Relaxed structures from a DFT study of one HF molecule in hydrogenated amorphous silicon, with 10% H (modelled as H12Si108)

They can include metastable forms, forms that only their symmetry keeps from distorting, and reference structures, such as a clean host or a free molecule. Many lattices were held, and may come from another functional. Learned potentials proposed many of the starting structures, and made any amorphous part.

A cell of the film with one added HF (1 F, 13 H and 108 Si atoms), relaxed in r2SCAN+rVV10:
122
Lattice="13.0923 -0.1068 0.4186 -0.1023 13.1515 -0.1951 0.4196 -0.1973 13.6696" pbc="T T T"
H 2.514 1.568 0.058
Si 6.4 7.098 0.129
H 3.516 3.287 0.339
Si 12.404 0.837 0.395
Si 2.092 5.977 0.377
H 6.94 0.456 0.52
Si 9.212 2.626 0.479
Si 12.298 4.677 0.635
Si 8.843 10.148 0.592
Si 4.535 8.498 0.663
Si 4.972 10.801 0.669
Si 9.551 12.286 1.165
Si 11.381 2.669 1.44
Si 3.596 4.346 1.39
Si 5.894 5.049 1.366
Si 0.172 6.341 1.704
Si 3.126 11.757 1.734
Si 11.811 12.33 1.776
Si 7.867 3.859 1.927
Si 6.857 10.588 1.867
Si 7.828 7.518 2.014
Si 12.943 10.174 1.957
Si 9.313 5.767 2.072
Si 9.674 8.932 2.369
Si 11.885 8.19 2.618
Si 4.329 7.928 2.94
Si 8.105 12.15 2.949
Si 1.516 10.689 3.103
Si 3.312 0.643 3.182
Si 6.119 6.492 3.199
Si 2.794 3.064 3.334
Si 5.874 9.483 3.739
Si 11.71 2.535 3.776
Si 0.771 6.06 3.967
Si 1.27 12.829 3.991
Si 12.196 0.196 4.106
Si 7.801 2.929 4.107
Si 9.292 10.516 4.117
Si 0.542 3.746 4.266
Si 10.037 5.984 4.385
Si 7.396 0.652 4.53
Si 2.768 7.322 4.58
Si 5.081 0.117 4.803
Si 11.971 7.316 4.813
Si 9.914 3.698 4.904
Si 1.615 9.302 5.015
Si 7.736 9.156 5.203
Si 4.942 10.996 5.291
Si 10.658 12.04 5.293
Si 3.89 3.31 5.434
Si 6.368 6.101 5.488
F 1.298 1.81 5.611
Si 6.233 3.809 5.598
Si 8.519 7.08 5.914
H 2.229 1.924 5.962
Si 2.055 12.633 6.186
Si 8.809 0.05 6.332
Si 4.309 6.825 6.443
Si 2.938 10.54 6.437
Si 4 1.106 6.592
Si 12.67 8.762 6.551
Si 6.443 10.152 6.865
Si 12.772 3.488 7.012
Si 3.122 4.858 7.079
Si 11.652 10.881 7.083
Si 10.438 3.604 7.168
Si 0.149 12.598 7.472
Si 7.925 11.672 7.726
Si 8.959 1.9 7.768
Si 6.954 3.225 7.75
Si 0.871 5.253 7.824
Si 5.446 8.329 8.025
Si 9.222 7.895 8.156
Si 9.681 10.255 8.297
Si 13.013 7.28 8.435
Si 12.982 1.613 8.454
Si 5.176 1.907 8.462
Si 2.464 10.155 8.743
H 4.524 6.193 8.837
H 7.497 12.507 8.878
Si 3.59 3.523 8.957
Si 10.23 4.721 9.231
Si 7.24 7.241 9.281
H 5.31 12.023 9.361
Si 1.603 2.432 9.478
Si 6.791 4.917 9.538
Si 10.916 6.913 9.522
Si 1.047 11.875 9.481
H 5.505 0.954 9.551
Si 1.346 8.264 9.656
Si 4.314 9.265 9.799
Si 9.184 1.571 10.05
Si 4.481 5.387 10.116
Si 0.737 4.498 10.178
Si 11.527 1.532 10.265
Si 5.632 11.036 10.428
H 3.664 0.333 10.483
H 7.104 10.803 10.466
Si 8.543 3.849 10.637
Si 10.012 10.755 10.554
Si 2.205 0.565 10.704
Si 3.325 7.41 10.847
Si 11.613 3.738 10.858
Si 12.293 11.044 11.13
Si 9.292 12.912 11.36
Si 7.34 7.884 11.635
H 6.286 8.937 11.801
Si 11.131 7.538 11.943
Si 13.064 8.957 11.874
Si 11.719 0.02 12.097
Si 9.35 9.052 12.087
Si 1.472 4.452 12.425
H 2.12 3.107 12.487
Si 9.924 4.048 12.493
Si 4.846 11.804 12.451
H 5.262 0.094 12.891
Si 1.932 0.542 12.996
Si 3.06 7.821 13.129
Si 1.427 9.526 13.242
Si 2.625 11.559 13.208
Si 10.893 5.796 13.64
Si 8.772 0.32 13.693

A cell of the film with one added HF (1 F, 13 H and 108 Si atoms), relaxed in r2SCAN+rVV10:
122
Lattice="13.0923 -0.1068 0.4186 -0.1023 13.1515 -0.1951 0.4196 -0.1973 13.6696" pbc="T T T"
H 3.469 3.334 0.27
Si 2.037 6.027 0.322
H 6.88 0.505 0.424
Si 9.152 2.675 0.404
Si 8.786 10.185 0.544
Si 12.249 4.73 0.569
Si 4.469 8.519 0.63
Si 4.887 10.816 0.732
Si 9.464 12.336 1.11
Si 3.538 4.39 1.324
Si 5.841 5.079 1.33
Si 11.326 2.722 1.356
Si 0.124 6.359 1.677
Si 3.027 11.793 1.732
Si 11.724 12.376 1.709
Si 6.811 10.611 1.847
Si 7.819 3.891 1.874
Si 12.864 10.23 1.924
Si 9.257 5.803 2.018
Si 7.773 7.557 1.967
Si 9.63 8.967 2.32
Si 11.844 8.218 2.585
Si 4.269 7.953 2.902
Si 8.035 12.201 2.908
Si 3.26 0.685 3.143
Si 1.377 10.828 3.119
Si 6.067 6.53 3.156
Si 2.767 3.077 3.263
Si 11.632 2.596 3.691
Si 5.806 9.521 3.702
Si 12.076 0.273 4.029
Si 0.725 6.027 3.952
Si 1.149 13.02 3.954
Si 7.741 2.977 4.063
Si 9.235 10.561 4.059
Si 0.551 3.661 4.192
Si 9.974 6.022 4.333
Si 7.306 0.703 4.486
Si 2.691 7.384 4.536
Si 4.989 0.179 4.807
Si 11.926 7.314 4.771
Si 9.867 3.742 4.851
Si 1.525 9.367 4.959
Si 7.686 9.195 5.144
Si 4.862 11.045 5.231
Si 10.588 12.088 5.241
Si 3.772 3.383 5.372
Si 6.312 6.159 5.445
Si 6.141 3.871 5.516
Si 8.466 7.125 5.865
Si 1.936 12.848 6.122
Si 8.733 0.091 6.274
Si 2.807 10.694 6.327
Si 4.256 6.907 6.394
Si 3.833 1.288 6.498
Si 12.6 8.784 6.5
Si 6.38 10.196 6.781
Si 12.871 3.386 6.915
Si 3.071 4.945 7.017
Si 11.584 10.912 7.023
Si 10.505 3.565 7.081
Si 8.913 1.951 7.684
Si 6.911 3.295 7.655
Si 0.826 5.268 7.741
Si 7.861 11.703 7.663
Si 13.174 12.494 7.864
Si 5.412 8.392 7.969
F 4.37 12.262 7.961
Si 9.178 7.935 8.102
Si 9.619 10.293 8.242
Si 13.02 1.607 8.423
Si 5.107 2.013 8.351
Si 12.961 7.297 8.376
Si 2.399 10.203 8.643
H 4.494 6.273 8.787
H 4.894 12.204 8.777
H 7.433 12.525 8.826
Si 3.559 3.629 8.902
Si 10.238 4.737 9.127
Si 7.198 7.292 9.226
Si 1.611 2.474 9.45
Si 1.016 11.912 9.446
H 5.436 1.101 9.477
Si 6.758 4.971 9.457
Si 10.868 6.942 9.459
Si 1.301 8.31 9.588
Si 4.271 9.379 9.711
H 5.622 12.258 9.797
Si 9.151 1.614 9.964
Si 0.699 4.533 10.115
Si 4.456 5.476 10.072
Si 11.492 1.59 10.186
H 3.653 0.352 10.497
Si 8.526 3.899 10.531
Si 9.966 10.799 10.496
H 7.163 10.73 10.581
Si 5.697 10.983 10.594
Si 2.19 0.596 10.674
Si 11.577 3.786 10.806
Si 3.296 7.511 10.784
Si 12.248 11.084 11.076
Si 9.355 -0.189 11.48
Si 7.289 7.903 11.591
H 6.206 8.933 11.767
Si 13.012 8.993 11.818
Si 11.074 7.576 11.883
Si 11.678 0.072 12.018
Si 9.292 9.094 12.034
H 2.068 3.155 12.442
Si 9.869 4.098 12.418
Si 1.427 4.503 12.365
Si 4.804 11.812 12.528
H 5.237 0.108 12.89
Si 1.88 0.579 12.96
Si 3.002 7.875 13.075
Si 1.358 9.568 13.209
Si 2.559 11.594 13.192
Si 8.716 0.369 13.613
Si 10.836 5.839 13.583
H 2.871 1.41 13.703
Si 6.761 6.931 13.758
Si 12.764 0.68 13.998

A cell of the film with one added HF (1 F, 13 H and 108 Si atoms), relaxed in r2SCAN+rVV10:
122
Lattice="13.5812 -0.2064 0.2481 -0.2071 13.0532 -0.1402 0.2477 -0.1381 13.3765" pbc="T T T"
Si 1.187 11.135 0.078
Si 12.269 0.333 0.346
H 0.188 4.27 0.295
Si 8.403 11.311 0.627
Si 2.153 7.146 0.71
H 5.913 4.336 0.9
Si 4.776 9.823 0.869
H 10.423 5.158 1.012
H 2.215 3.392 1.051
Si 3.276 11.65 1.117
Si 4.067 0.866 1.248
F 13.382 4.546 1.269
Si 10.458 12.128 1.412
Si 8.188 2.107 1.847
Si 0.075 1.067 1.899
Si 2.168 2.168 1.911
Si 7.682 8.282 2.024
Si 3.869 8.015 2.103
Si 11.756 8.547 2.061
Si 6.737 10.516 2.056
Si 0.225 11.816 2.127
Si 6.028 4.713 2.347
Si 0.351 7.575 2.326
Si 10.125 5.251 2.477
Si 5.993 1.279 2.617
Si 11.723 10.771 2.838
Si 9.888 0.796 2.872
Si 5.826 6.949 2.863
Si 9.817 7.535 2.943
Si 8.187 4.125 3.08
Si 2.174 11.148 3.137
Si 11.973 1.832 3.524
Si 2.126 8.81 3.471
Si 6.267 12.283 3.549
Si 4.992 3.144 3.788
Si 11.816 4.177 3.789
Si 0.053 5.86 3.912
Si 2.678 3.019 4.035
Si 8.411 12.632 4.324
Si 2.315 5.333 4.436
Si 9.566 8.287 5.125
Si 11.496 11.51 5.055
Si 2.73 12.189 5.107
Si 5.902 6.493 5.202
Si 9.292 10.652 5.34
Si 8.563 4.475 5.46
Si 5.032 11.855 5.478
Si 12.079 0.768 5.61
Si 2.353 1.37 5.707
Si 2.51 8.616 5.793
Si 10.73 3.926 5.858
Si 5.423 4.196 5.885
Si 8.052 6.676 6.104
Si 12.903 6.666 6.167
Si 8.344 0.921 6.341
Si 4.658 7.932 6.536
Si 11.516 8.449 6.459
Si 12.856 10.42 6.536
Si 1.671 10.699 6.535
Si 5.71 9.947 6.638
Si 7.244 2.997 6.736
Si 0.27 1.594 6.765
Si 10.415 1.848 6.819
Si 2.018 5.251 6.794
Si 1.166 7.397 7.202
Si 7.932 10.284 7.249
Si 11.986 4.984 7.45
Si 0.314 3.856 7.544
Si 5.011 12.787 7.647
Si 3.492 1.246 7.733
Si 4.086 4.828 7.759
Si 8.139 12.441 7.975
Si 7.563 6.583 8.446
Si 12.184 11.496 8.507
Si 5.146 6.749 8.628
Si 4.671 10.667 8.633
Si 10.817 8.2 8.68
Si 2.336 10.768 8.801
Si 8.53 8.676 8.901
Si 13.637 0.346 9.146
Si 7.155 2.619 9.071
Si 4.108 2.962 9.123
Si 10.141 12.524 9.072
Si 10.467 1.859 9.205
Si 0.975 8.789 9.171
Si 2.268 0.139 9.433
Si 6.74 0.393 9.375
Si 11.144 6.011 9.392
H 5.73 3.232 9.555
Si 12.373 9.529 9.747
Si 0.261 3.999 9.876
Si 8.989 5.422 10.086
Si 12.433 1.971 10.419
Si 8.851 3.096 10.569
H 0.373 12.464 10.742
Si 5.725 10.468 10.76
Si 3.213 1.783 10.967
Si 12.826 5.719 11.017
Si 4.703 6.873 11.042
Si 8.017 9.633 10.96
Si 9.652 11.396 11.037
Si 1.071 7.436 11.067
H 8.731 6.194 11.345
Si 6.149 12.69 11.394
Si 1.914 3.666 11.488
H 5.94 6.185 11.54
Si 11.664 10.29 11.801
Si 2.713 5.897 11.914
Si 4.41 9.027 12.055
H 12.271 5.262 12.322
Si 13.434 11.728 12.281
Si 8.299 12.777 12.337
Si 4.94 1.265 12.452
H 5.776 2.512 12.469
H 11.383 7.27 12.525
Si 11.531 1.963 12.625
H 0.979 3.323 12.625
Si 2.047 8.875 12.691
Si 9.159 1.964 12.798
H 11.997 3.239 13.236
Si 11.079 8.545 13.233
Si 8.728 8.927 13.185

A cell of the film with one added HF (1 F, 13 H and 108 Si atoms), relaxed in r2SCAN+rVV10:
122
Lattice="13.5812 -0.2064 0.2481 -0.2071 13.0532 -0.1402 0.2477 -0.1381 13.3765" pbc="T T T"
Si 1.186 11.132 0.078
Si 12.267 0.328 0.35
Si 8.396 11.318 0.631
Si 2.16 7.138 0.684
H 5.837 4.256 0.934
Si 4.773 9.825 0.87
H 10.478 5.146 1.026
H 2.167 3.411 1.081
Si 3.272 11.654 1.118
Si 4.062 0.874 1.251
Si 10.454 12.122 1.415
Si 0.075 1.054 1.904
Si 8.184 2.105 1.851
Si 2.158 2.172 1.92
Si 7.672 8.273 2.012
Si 3.867 8.006 2.091
Si 11.751 8.542 2.053
Si 6.734 10.512 2.063
Si 0.223 11.805 2.128
Si 0.349 7.564 2.305
Si 6.008 4.686 2.355
Si 10.125 5.243 2.476
Si 5.989 1.276 2.625
Si 5.82 6.931 2.844
Si 11.72 10.764 2.838
Si 9.884 0.792 2.872
Si 9.812 7.529 2.931
Si 8.182 4.122 3.075
Si 2.172 11.139 3.137
Si 11.971 1.819 3.526
Si 2.126 8.796 3.462
Si 6.265 12.281 3.552
Si 4.989 3.135 3.813
Si 11.82 4.168 3.782
Si 0.067 5.847 3.895
Si 2.676 3.006 4.049
Si 8.408 12.634 4.328
Si 2.325 5.324 4.439
Si 9.567 8.291 5.11
Si 11.496 11.508 5.055
Si 2.729 12.184 5.106
Si 5.898 6.49 5.187
Si 9.291 10.653 5.339
Si 8.569 4.474 5.453
Si 5.031 11.858 5.482
Si 12.08 0.766 5.617
Si 2.348 1.361 5.72
Si 2.51 8.612 5.787
Si 10.736 3.921 5.856
Si 5.425 4.198 5.898
Si 8.052 6.679 6.078
Si 12.91 6.665 6.146
Si 8.343 0.925 6.344
Si 11.519 8.446 6.444
Si 4.662 7.932 6.526
Si 12.857 10.42 6.535
Si 1.673 10.695 6.535
Si 5.708 9.95 6.643
Si 7.252 3.006 6.743
Si 0.269 1.59 6.776
Si 10.416 1.847 6.824
Si 2.022 5.248 6.796
Si 1.166 7.394 7.195
Si 7.932 10.286 7.247
Si 12.01 4.979 7.432
Si 0.329 3.849 7.556
Si 3.488 1.246 7.745
Si 5.01 12.792 7.651
Si 4.088 4.827 7.767
Si 8.14 12.442 7.975
Si 7.56 6.596 8.414
Si 12.183 11.497 8.508
Si 5.147 6.752 8.622
Si 4.669 10.672 8.637
Si 10.82 8.202 8.666
Si 2.333 10.772 8.803
Si 8.534 8.679 8.897
Si 7.154 2.623 9.079
Si 4.092 2.966 9.137
Si 10.141 12.526 9.073
Si 13.633 0.348 9.16
Si 10.467 1.863 9.214
Si 0.974 8.79 9.164
Si 2.265 0.147 9.449
Si 6.743 0.394 9.377
Si 11.174 6.013 9.364
H 5.72 3.222 9.559
Si 12.373 9.528 9.742
Si 0.273 3.993 9.891
Si 9.011 5.406 9.999
Si 12.431 1.979 10.434
Si 8.847 3.098 10.582
H 0.369 12.462 10.746
Si 5.726 10.478 10.762
Si 3.19 1.804 10.991
Si 12.832 5.714 11.013
Si 4.709 6.885 11.034
Si 8.015 9.637 10.957
Si 9.652 11.398 11.038
Si 1.076 7.436 11.058
H 8.795 6.289 11.213
Si 6.152 12.7 11.399
H 5.949 6.198 11.529
Si 1.874 3.671 11.558
Si 11.661 10.287 11.796
Si 2.722 5.892 11.894
Si 4.413 9.033 12.053
H 12.259 5.268 12.316
Si 13.43 11.724 12.284
Si 8.307 12.788 12.339
Si 4.935 1.272 12.453
H 5.774 2.516 12.475
H 8.425 5.713 12.536
H 11.362 7.268 12.52
Si 11.549 1.983 12.652
H 0.951 3.458 12.716
Si 2.047 8.877 12.682
Si 9.172 1.978 12.817
Si 11.069 8.546 13.229
Si 8.72 8.938 13.187
H 12.051 3.239 13.284
F 8.19 5.366 13.388

A cell of the film with one added HF (1 F, 13 H and 108 Si atoms), relaxed in r2SCAN+rVV10:
122
Lattice="13.5812 -0.2064 0.2481 -0.2071 13.0532 -0.1402 0.2477 -0.1381 13.3765" pbc="T T T"
Si 1.166 11.124 0.069
Si 12.247 0.32 0.341
Si 8.375 11.309 0.621
Si 2.139 7.128 0.677
H 5.818 4.255 0.92
Si 4.753 9.815 0.861
H 10.467 5.138 1.018
H 2.15 3.4 1.071
Si 3.253 11.645 1.11
Si 4.042 0.864 1.242
Si 10.434 12.114 1.405
Si 8.163 2.095 1.84
Si 0.055 1.045 1.895
Si 2.139 2.162 1.912
Si 7.652 8.264 2.004
Si 11.73 8.533 2.044
Si 3.846 7.996 2.083
Si 6.714 10.502 2.055
Si 0.203 11.797 2.119
Si 5.99 4.679 2.343
Si 0.328 7.556 2.297
Si 10.11 5.234 2.466
Si 5.968 1.267 2.615
Si 5.8 6.922 2.837
Si 11.699 10.755 2.828
Si 9.864 0.783 2.863
Si 9.792 7.519 2.922
Si 8.163 4.113 3.062
Si 2.151 11.129 3.128
Si 11.951 1.811 3.517
Si 2.105 8.787 3.453
Si 6.245 12.273 3.543
Si 4.971 3.127 3.802
Si 11.8 4.158 3.776
Si 0.047 5.838 3.887
Si 2.657 2.998 4.04
Si 8.387 12.625 4.318
Si 2.305 5.316 4.43
Si 11.475 11.498 5.046
Si 9.546 8.282 5.101
Si 2.709 12.175 5.097
Si 5.876 6.48 5.178
Si 9.27 10.644 5.329
Si 8.549 4.465 5.441
Si 5.011 11.849 5.473
Si 12.059 0.756 5.608
Si 2.329 1.351 5.711
Si 10.714 3.911 5.848
Si 2.489 8.603 5.778
Si 5.404 4.188 5.889
Si 8.03 6.669 6.069
Si 12.889 6.656 6.138
Si 8.322 0.915 6.336
Si 11.497 8.437 6.436
Si 4.64 7.923 6.516
Si 12.836 10.41 6.526
Si 1.652 10.686 6.526
Si 5.686 9.941 6.633
Si 7.231 2.996 6.733
Si 0.248 1.58 6.766
Si 10.395 1.836 6.815
Si 2.001 5.239 6.787
Si 1.145 7.385 7.187
Si 7.911 10.277 7.238
Si 11.987 4.969 7.424
Si 0.307 3.84 7.546
Si 4.989 12.783 7.642
Si 3.467 1.236 7.737
Si 4.066 4.817 7.758
Si 8.119 12.432 7.967
Si 7.536 6.587 8.404
Si 12.163 11.488 8.498
Si 5.123 6.744 8.613
Si 4.648 10.663 8.628
Si 10.799 8.193 8.658
Si 2.312 10.762 8.794
Si 8.512 8.669 8.888
Si 13.612 0.339 9.15
Si 7.132 2.613 9.068
Si 4.07 2.956 9.129
Si 10.12 12.516 9.064
Si 10.447 1.853 9.205
Si 0.953 8.78 9.156
Si 2.244 0.138 9.441
Si 6.722 0.385 9.368
Si 11.152 6.004 9.357
H 5.7 3.214 9.55
Si 12.352 9.519 9.733
Si 0.252 3.984 9.882
Si 8.988 5.394 9.986
Si 12.41 1.97 10.424
Si 8.826 3.087 10.571
H 0.348 12.45 10.736
Si 5.705 10.468 10.753
Si 7.993 9.626 10.948
Si 3.168 1.796 10.983
Si 12.81 5.705 11.005
Si 4.687 6.873 11.025
Si 9.631 11.387 11.029
Si 1.054 7.427 11.051
H 8.767 6.276 11.2
Si 6.13 12.691 11.39
H 5.927 6.184 11.519
Si 1.852 3.662 11.55
Si 11.641 10.276 11.788
Si 2.7 5.883 11.886
Si 4.393 9.023 12.045
H 12.238 5.258 12.308
Si 13.41 11.715 12.274
Si 8.285 12.778 12.329
Si 4.913 1.263 12.444
H 5.752 2.507 12.466
H 8.398 5.716 12.514
H 11.338 7.256 12.511
Si 11.528 1.973 12.642
H 0.928 3.449 12.707
Si 2.027 8.868 12.674
Si 9.151 1.968 12.807
Si 11.047 8.536 13.22
Si 8.698 8.929 13.179
H 12.028 3.231 13.273
F 8.174 5.416 13.386

A cell of the film with one added HF (1 F, 13 H and 108 Si atoms), relaxed in r2SCAN+rVV10:
122
Lattice="13.5812 -0.2064 0.2481 -0.2071 13.0532 -0.1402 0.2477 -0.1381 13.3765" pbc="T T T"
Si 1.181 11.14 0.072
Si 12.264 0.329 0.351
H 4.923 4.379 0.387
Si 8.395 11.312 0.619
Si 2.139 7.142 0.657
Si 4.764 9.822 0.855
H 6.185 4.312 0.984
H 10.42 5.143 1.025
H 2.066 3.392 1.086
Si 3.269 11.659 1.111
Si 4.052 0.884 1.237
Si 10.453 12.115 1.407
Si 0.064 1.032 1.916
Si 8.193 2.097 1.855
Si 2.133 2.162 1.921
Si 7.685 8.285 2.014
Si 6.728 10.515 2.045
Si 3.856 7.996 2.068
Si 11.75 8.539 2.051
Si 0.216 11.789 2.127
Si 0.349 7.568 2.299
Si 6.107 4.717 2.451
Si 10.139 5.248 2.494
Si 5.988 1.271 2.609
Si 11.712 10.757 2.837
Si 9.885 0.778 2.873
Si 5.827 6.965 2.851
Si 9.814 7.532 2.942
Si 8.243 4.086 3.142
Si 2.173 11.138 3.13
Si 11.966 1.811 3.529
Si 2.13 8.795 3.454
Si 6.263 12.278 3.543
Si 4.993 3.12 3.798
Si 11.836 4.163 3.786
Si 0.075 5.852 3.896
Si 2.676 3.013 4.037
Si 8.402 12.63 4.327
Si 2.333 5.33 4.44
Si 9.569 8.291 5.122
Si 11.495 11.505 5.053
Si 2.726 12.19 5.098
Si 5.906 6.494 5.193
Si 9.289 10.653 5.342
Si 8.594 4.475 5.502
Si 5.027 11.858 5.472
Si 12.082 0.761 5.619
Si 2.355 1.369 5.714
Si 2.51 8.616 5.781
Si 10.76 3.917 5.868
Si 5.43 4.195 5.885
Si 8.055 6.68 6.098
Si 12.908 6.662 6.152
Si 8.343 0.925 6.342
Si 11.522 8.447 6.449
Si 4.658 7.933 6.525
Si 12.858 10.422 6.535
Si 1.674 10.701 6.529
Si 5.706 9.949 6.629
Si 0.273 1.597 6.771
Si 10.419 1.842 6.825
Si 7.251 3.002 6.751
Si 2.023 5.253 6.798
Si 1.167 7.401 7.192
Si 7.926 10.287 7.246
Si 12.007 4.985 7.453
Si 0.328 3.856 7.557
Si 5.009 12.787 7.643
Si 3.495 1.248 7.739
Si 4.093 4.831 7.758
Si 8.135 12.443 7.974
Si 7.557 6.589 8.438
Si 12.182 11.507 8.503
Si 5.144 6.759 8.618
Si 4.665 10.665 8.625
Si 10.816 8.201 8.668
Si 2.331 10.782 8.798
Si 8.531 8.677 8.892
Si 7.144 2.616 9.085
Si 4.1 2.971 9.129
Si 10.136 12.525 9.07
Si 13.637 0.355 9.155
Si 10.461 1.857 9.213
Si 0.964 8.806 9.154
Si 2.271 0.161 9.449
Si 6.734 0.388 9.377
Si 11.142 6.013 9.385
H 5.723 3.234 9.567
Si 12.365 9.538 9.734
Si 0.26 3.999 9.887
Si 8.985 5.423 10.072
Si 12.426 1.981 10.426
Si 8.847 3.1 10.572
Si 5.726 10.458 10.748
H 0.368 12.474 10.742
Si 3.193 1.829 10.987
Si 12.82 5.725 11.009
Si 4.681 6.879 11.024
Si 1.057 7.455 11.041
Si 8.017 9.63 10.951
Si 9.648 11.397 11.036
H 8.731 6.201 11.33
Si 6.139 12.672 11.39
Si 1.859 3.686 11.545
H 5.913 6.181 11.524
Si 11.662 10.292 11.794
Si 2.685 5.911 11.864
Si 4.401 9.029 12.039
H 12.268 5.274 12.32
Si 13.428 11.733 12.278
Si 8.294 12.783 12.333
Si 4.94 1.254 12.435
H 5.865 2.434 12.434
H 11.373 7.271 12.514
Si 11.546 1.981 12.647
H 0.941 3.458 12.705
Si 2.034 8.89 12.667
Si 9.169 1.971 12.805
Si 11.075 8.546 13.224
Si 8.725 8.929 13.174
H 12.038 3.242 13.278
F 4.297 4.246 13.372

A cell of the film with one added HF (1 F, 13 H and 108 Si atoms), relaxed in r2SCAN+rVV10:
122
Lattice="13.5812 -0.2064 0.2481 -0.2071 13.0532 -0.1402 0.2477 -0.1381 13.3765" pbc="T T T"
Si 1.226 11.136 0.078
Si 12.306 0.333 0.35
H 9.014 5.389 0.366
Si 8.437 11.317 0.629
Si 2.201 7.142 0.683
H 5.906 4.274 0.928
Si 4.813 9.83 0.868
H 2.207 3.413 1.08
H 10.456 5.162 1.069
Si 3.312 11.659 1.119
Si 4.102 0.878 1.251
Si 10.493 12.127 1.415
Si 8.226 2.109 1.849
Si 0.117 1.056 1.903
Si 2.199 2.176 1.922
Si 7.706 8.281 2.012
Si 3.906 8.011 2.09
Si 11.791 8.548 2.053
Si 6.774 10.52 2.063
Si 0.263 11.808 2.128
Si 0.391 7.572 2.303
Si 6.051 4.696 2.355
Si 6.028 1.283 2.625
Si 10.156 5.257 2.556
Si 5.858 6.938 2.849
Si 11.759 10.77 2.839
Si 9.922 0.795 2.873
Si 9.848 7.553 2.943
Si 8.209 4.112 3.104
Si 2.212 11.144 3.138
Si 12.012 1.814 3.526
Si 2.167 8.802 3.463
Si 6.304 12.288 3.553
Si 5.027 3.142 3.812
Si 11.881 4.16 3.792
Si 0.112 5.859 3.898
Si 2.715 3.011 4.05
Si 8.445 12.642 4.331
Si 2.367 5.329 4.441
Si 9.602 8.304 5.123
Si 11.536 11.512 5.057
Si 2.769 12.19 5.108
Si 5.936 6.496 5.19
Si 9.329 10.665 5.345
Si 8.609 4.481 5.475
Si 5.071 11.864 5.484
Si 12.12 0.769 5.621
Si 2.389 1.366 5.722
Si 2.55 8.619 5.789
Si 10.778 3.924 5.861
Si 5.465 4.202 5.899
Si 8.087 6.688 6.085
Si 12.948 6.671 6.149
Si 8.381 0.932 6.348
Si 11.559 8.453 6.449
Si 4.7 7.938 6.53
Si 12.897 10.426 6.538
Si 1.712 10.702 6.536
Si 5.748 9.955 6.642
Si 0.31 1.595 6.777
Si 10.456 1.85 6.828
Si 7.289 3.01 6.755
Si 2.064 5.256 6.799
Si 1.205 7.4 7.196
Si 7.971 10.293 7.253
Si 12.05 4.985 7.436
Si 0.37 3.855 7.556
Si 3.529 1.253 7.747
Si 5.051 12.798 7.653
Si 4.129 4.836 7.769
Si 8.178 12.45 7.98
Si 7.603 6.593 8.419
Si 12.222 11.503 8.511
Si 5.19 6.76 8.624
Si 4.709 10.677 8.637
Si 10.859 8.204 8.67
Si 2.374 10.777 8.803
Si 8.572 8.68 8.897
Si 7.193 2.63 9.089
Si 4.132 2.973 9.139
Si 10.18 12.534 9.077
Si 13.672 0.354 9.162
Si 10.502 1.872 9.219
Si 1.013 8.796 9.165
Si 2.305 0.153 9.45
Si 6.782 0.402 9.381
Si 11.199 6.011 9.366
H 5.758 3.23 9.566
Si 12.411 9.532 9.742
Si 0.314 4.001 9.89
Si 9.039 5.441 10.04
Si 12.47 1.988 10.432
Si 8.889 3.124 10.581
H 0.406 12.463 10.745
Si 5.766 10.481 10.762
Si 3.228 1.811 10.992
Si 12.867 5.723 11.006
Si 4.755 6.884 11.038
Si 8.054 9.637 10.957
Si 9.689 11.4 11.039
Si 1.115 7.44 11.058
H 8.8 6.288 11.244
Si 6.189 12.703 11.401
H 5.994 6.2 11.536
Si 1.913 3.678 11.559
Si 11.699 10.289 11.797
Si 2.763 5.898 11.892
Si 4.453 9.035 12.053
H 12.304 5.272 12.312
Si 13.468 11.727 12.284
Si 8.344 12.789 12.341
Si 4.973 1.276 12.453
H 5.813 2.52 12.476
H 11.401 7.267 12.528
Si 11.586 1.986 12.65
H 0.989 3.465 12.715
Si 2.088 8.882 12.68
Si 9.208 1.981 12.805
Si 11.105 8.549 13.229
Si 8.754 8.934 13.184
H 12.081 3.244 13.287
F 8.39 5.389 13.397
